Relaxed structures: Cmcm ZrSi(010) on Fm-3m Cu(100)

4 cells of ZrSi(010) on 9 of Cu(100), with [100] along [011]; the film is strained by +0.9% and +0.6% in the plane and −0.1% along its normal. The learned potential PET-MAD placed the film on the substrate, for up to three pairs of terminations. DFT then relaxed up to 6 Å on each side of the interface, with the rest of the substrate held and the rest of the film rigid, and the same atoms of each slab alone.

The interface (63 Cu, 24 Si and 24 Zr atoms), relaxed in r2SCAN+rVV10:
111
Lattice="7.5718 0 0 0 7.5718 0 0 0 40.32" pbc="T T F"
Cu 0 2.523 7.358
Cu 2.524 2.523 7.358
Cu 5.048 2.523 7.358
Cu 0 5.047 7.358
Cu 2.524 5.047 7.358
Cu 5.048 5.047 7.358
Cu 0 7.57 7.358
Cu 2.524 7.57 7.358
Cu 5.048 7.57 7.358
Cu 1.261 1.261 9.076
Cu 3.785 1.261 9.076
Cu 6.309 1.261 9.076
Cu 1.261 3.784 9.076
Cu 3.785 3.784 9.076
Cu 6.309 3.784 9.076
Cu 1.261 6.308 9.076
Cu 3.785 6.308 9.076
Cu 6.309 6.308 9.076
Cu 0.001 0.001 10.854
Cu 2.525 0.001 10.854
Cu 5.048 0.001 10.854
Cu 0.001 2.525 10.854
Cu 2.525 2.525 10.854
Cu 5.048 2.525 10.854
Cu 0.001 5.049 10.854
Cu 2.525 5.049 10.854
Cu 5.048 5.049 10.854
Cu 1.262 1.262 12.608
Cu 3.786 1.262 12.608
Cu 6.31 1.262 12.608
Cu 1.262 3.786 12.608
Cu 3.786 3.786 12.608
Cu 6.31 3.786 12.608
Cu 1.262 6.31 12.608
Cu 3.786 6.31 12.608
Cu 6.31 6.31 12.608
Cu 2.534 0.011 14.371
Cu 5.047 0.008 14.371
Cu 7.561 0.01 14.371
Cu 2.53 2.523 14.373
Cu 5.048 2.525 14.411
Cu 7.566 2.522 14.372
Cu 2.535 5.037 14.37
Cu 5.048 5.043 14.373
Cu 7.563 5.036 14.37
Cu 1.263 6.304 16.049
Cu 3.755 3.817 16.144
Cu 6.345 3.814 16.145
Cu 3.758 1.235 16.152
Cu 6.336 1.234 16.153
Cu 1.26 1.288 16.16
Cu 1.264 3.749 16.164
Cu 3.817 6.317 16.159
Cu 6.28 6.313 16.155
Cu 5.048 2.546 17.759
Cu 0.04 5.08 17.885
Cu 2.491 5.082 17.886
Cu 0.039 7.521 17.884
Cu 2.477 7.528 17.886
Cu 5.046 0.113 18.046
Cu 2.619 2.514 18.024
Cu 7.48 2.511 18.032
Cu 5.052 4.969 18.002
Si 1.272 6.276 19.69
Si 1.273 2.489 19.906
Si 5.06 6.281 19.894
Si 5.061 2.475 19.968
Zr 3.198 4.355 20.44
Zr 6.921 4.356 20.442
Zr 3.189 0.618 20.451
Zr 6.93 0.618 20.452
Zr 1.274 6.274 22.522
Zr 1.274 2.487 22.593
Zr 5.06 2.486 22.621
Zr 5.06 6.274 22.581
Si 3.162 0.587 23.194
Si 6.958 0.587 23.195
Si 3.163 4.388 23.191
Si 6.957 4.388 23.191
Si 3.167 2.487 24.769
Si 6.953 2.487 24.769
Si 3.167 6.273 24.769
Si 6.953 6.273 24.769
Zr 1.275 0.595 25.433
Zr 5.061 0.595 25.433
Zr 1.275 4.381 25.433
Zr 5.061 4.381 25.433
Zr 3.167 2.488 27.517
Zr 6.952 2.488 27.517
Zr 3.167 6.274 27.517
Zr 6.952 6.274 27.517
Si 1.275 0.594 28.183
Si 5.06 0.594 28.183
Si 1.275 4.379 28.183
Si 5.06 4.379 28.183
Si 1.274 2.486 29.744
Si 5.06 2.486 29.744
Si 1.274 6.272 29.744
Si 5.06 6.272 29.744
Zr 3.168 0.593 30.332
Zr 6.954 0.593 30.332
Zr 3.168 4.378 30.332
Zr 6.954 4.378 30.332
Zr 1.272 2.481 32.526
Zr 5.058 2.481 32.526
Zr 1.272 6.267 32.526
Zr 5.058 6.267 32.526
Si 3.166 0.588 33.023
Si 6.952 0.588 33.023
Si 3.166 4.373 33.023
Si 6.952 4.373 33.023

The strained slab of Cmcm ZrSi(010) alone (24 Si and 24 Zr atoms), relaxed in r2SCAN+rVV10:
48
Lattice="7.5718 0 0 0 7.5718 0 0 0 26.88" pbc="T T F"
Si 1.278 2.484 6.855
Si 5.064 2.484 6.855
Si 1.278 6.27 6.855
Si 5.064 6.27 6.855
Zr 3.171 0.591 7.355
Zr 6.957 0.592 7.356
Zr 3.171 4.377 7.355
Zr 6.957 4.377 7.356
Zr 1.279 2.486 9.563
Zr 5.065 2.486 9.563
Zr 1.279 6.271 9.563
Zr 5.065 6.271 9.563
Si 3.172 0.593 10.149
Si 6.958 0.593 10.149
Si 3.172 4.378 10.149
Si 6.958 4.378 10.149
Si 3.172 2.486 11.734
Si 6.958 2.486 11.734
Si 3.172 6.271 11.734
Si 6.958 6.271 11.734
Zr 1.279 0.594 12.397
Zr 5.065 0.594 12.397
Zr 1.279 4.38 12.397
Zr 5.065 4.38 12.397
Zr 3.171 2.487 14.482
Zr 6.957 2.487 14.482
Zr 3.171 6.272 14.482
Zr 6.957 6.272 14.482
Si 1.279 0.592 15.147
Si 5.065 0.592 15.147
Si 1.279 4.378 15.147
Si 5.065 4.378 15.147
Si 1.279 2.485 16.709
Si 5.064 2.485 16.709
Si 1.279 6.271 16.709
Si 5.064 6.271 16.709
Zr 3.173 0.591 17.297
Zr 6.959 0.591 17.297
Zr 3.173 4.377 17.297
Zr 6.959 4.377 17.297
Zr 1.277 2.48 19.491
Zr 5.063 2.48 19.491
Zr 1.277 6.266 19.491
Zr 5.063 6.266 19.491
Si 3.171 0.587 19.988
Si 6.956 0.587 19.988
Si 3.171 4.372 19.988
Si 6.956 4.372 19.988
